Relaxed crystal structures

CaCoBH (P4/nmm), relaxed in r2SCAN:
{"group": "P4/nmm", "origin": 2, "cell": {"a": 3.618, "c": 7.618}, "sites": [["Ca", "2c", 0.25, 0.25, 0.323], ["Co", "2a", 0.75, 0.25, 0], ["B", "2c", 0.25, 0.25, 0.9041], ["H", "2b", 0.75, 0.25, 0.5]]}

Co4B2H (I-42m), relaxed in r2SCAN:
{"group": "I-42m", "cell": {"a": 5.023, "c": 4.267}, "sites": [["Co", "8i", 0.1704, 0.1704, 0.2576], ["B", "4c", 0, 0.5, 0], ["H", "2a", 0, 0, 0]]}

Co7H (R-3m), relaxed in PBEsol:
{"group": "R-3m", "cell": {"a": 2.469, "c": 42.369}, "sites": [["Co", "6c", 0, 0, 0.3591], ["Co", "6c", 0, 0, 0.0726], ["Co", "6c", 0, 0, 0.2137], ["Co", "3b", 0, 0, 0.5], ["H", "3a", 0, 0, 0]]}

Co7H (R-3m), relaxed in r2SCAN:
{"group": "R-3m", "cell": {"a": 2.499, "c": 43.401}, "sites": [["Co", "6c", 0, 0, 0.3605], ["Co", "6c", 0, 0, 0.0735], ["Co", "6c", 0, 0, 0.2133], ["Co", "3b", 0, 0, 0.5], ["H", "3a", 0, 0, 0]]}

Co7H (R-3m), relaxed in r2SCAN:
{"group": "R-3m", "cell": {"a": 2.501, "c": 42.796}, "sites": [["Co", "6c", 0, 0, 0.3589], ["Co", "6c", 0, 0, 0.2614], ["Co", "6c", 0, 0, 0.1194], ["Co", "3b", 0, 0, 0.5], ["H", "3a", 0, 0, 0]]}

Co7H (R-3m), relaxed in r2SCAN:
{"group": "R-3m", "cell": {"a": 2.498, "c": 86.931}, "sites": [["Co", "3a", 0, 0, 0], ["Co", "6c", 0, 0, 0.3603], ["Co", "6c", 0, 0, 0.2832], ["Co", "6c", 0, 0, 0.0735], ["Co", "6c", 0, 0, 0.4301], ["Co", "6c", 0, 0, 0.2133], ["Co", "6c", 0, 0, 0.1434], ["Co", "3b", 0, 0, 0.5], ["H", "6c", 0, 0, 0.3203]]}
